Relaxed structures: P63/mmc Tl(10-10) on P-6m2 WC(11-20)

3 cells of Tl(10-10) on 4 of WC(11-20), with [0001] along [0001]; the film is strained by +2.4% and −4.1% in the plane and +2.2% along its normal. The learned potential PET-MAD placed the film on the substrate, for up to three pairs of terminations. DFT then relaxed up to 6 Å on each side of the interface, with the rest of the substrate held and the rest of the film rigid, and the same atoms of each slab alone.

The interface (C32Tl24W32), relaxed in r2SCAN+rVV10:
88
Lattice="5.6658 0 0 0 10.0629 0 0 0 35.84" pbc="T T F"
C 1.417 0.961 6.79
C 4.25 0.961 6.79
W 0 2.423 6.757
W 2.833 2.423 6.757
C 1.417 5.992 6.79
C 4.25 5.992 6.79
W 0 7.454 6.757
W 2.833 7.454 6.757
W 0.001 0.006 8.054
W 2.834 0.006 8.054
C 1.415 3.365 8.085
C 4.248 3.365 8.085
W 0.001 5.038 8.054
W 2.834 5.038 8.054
C 1.415 8.396 8.085
C 4.248 8.396 8.085
C 1.415 0.836 9.555
C 4.248 0.836 9.555
W 0 2.526 9.555
W 2.833 2.526 9.555
C 1.415 5.867 9.555
C 4.248 5.867 9.555
W 0 7.557 9.555
W 2.833 7.557 9.555
W 0.001 0 11
W 2.834 0 11
C 1.414 3.351 11.004
C 4.247 3.351 11.004
W 0.001 5.031 11
W 2.834 5.031 11
C 1.414 8.382 11.004
C 4.247 8.382 11.004
C 1.417 0.845 12.447
C 4.249 0.843 12.448
C 1.416 5.874 12.449
C 4.248 5.875 12.447
W 2.832 2.517 12.457
W 5.665 2.517 12.457
W 2.832 7.548 12.457
W 5.665 7.548 12.457
W 2.834 0.011 13.896
W 5.665 0.011 13.896
C 1.414 3.359 13.905
C 4.249 3.36 13.904
W 2.83 5.042 13.898
W 5.665 5.041 13.898
C 1.415 8.391 13.904
C 4.249 8.391 13.905
C 1.417 0.861 15.349
C 4.252 0.859 15.36
W 0 2.53 15.377
W 2.831 2.531 15.377
C 1.411 5.891 15.362
C 4.249 5.892 15.352
W 2.832 7.561 15.377
W 5.664 7.561 15.376
C 1.416 3.502 16.649
C 4.246 3.505 16.639
C 4.247 8.535 16.643
W 2.836 5.007 16.74
W 5.65 5 16.747
C 1.417 8.532 16.651
W 0.017 10.029 16.74
W 2.818 10.033 16.737
Tl 1.372 2.031 18.722
Tl 4.318 7.057 18.69
Tl 4.215 0.476 19.328
Tl 4.156 3.682 19.347
Tl 1.44 5.463 19.442
Tl 1.561 8.731 19.475
Tl 5.014 8.613 21.85
Tl 5.287 1.898 21.988
Tl 5.127 5.344 21.978
Tl 2.369 3.633 22.746
Tl 2.336 0.276 22.82
Tl 2.236 6.953 22.851
Tl 5.112 0.26 24.938
Tl 5.112 3.614 24.938
Tl 5.112 6.969 24.938
Tl 2.279 1.945 26.076
Tl 2.279 5.299 26.076
Tl 2.279 8.654 26.076
Tl 5.113 1.925 28.033
Tl 5.113 5.28 28.033
Tl 5.113 8.634 28.033
Tl 2.281 0.258 29.136
Tl 2.281 3.612 29.136
Tl 2.281 6.967 29.136

The strained slab of P63/mmc Tl(10-10) alone (Tl24), relaxed in r2SCAN+rVV10:
24
Lattice="5.6658 0 0 0 10.0629 0 0 0 24" pbc="T T F"
Tl 5.061 0.253 6.804
Tl 5.062 3.607 6.803
Tl 5.063 6.961 6.804
Tl 2.231 1.937 7.737
Tl 2.232 5.291 7.737
Tl 2.231 8.645 7.737
Tl 5.069 1.979 9.826
Tl 5.071 5.333 9.825
Tl 5.07 8.687 9.826
Tl 2.24 0.304 10.901
Tl 2.24 3.658 10.902
Tl 2.241 7.012 10.902
Tl 5.08 0.528 12.945
Tl 5.08 3.882 12.945
Tl 5.08 7.237 12.945
Tl 2.247 2.213 14.083
Tl 2.247 5.567 14.083
Tl 2.247 8.921 14.083
Tl 5.081 2.193 16.04
Tl 5.081 5.548 16.04
Tl 5.081 8.902 16.04
Tl 2.249 0.526 17.142
Tl 2.249 3.88 17.142
Tl 2.249 7.234 17.142
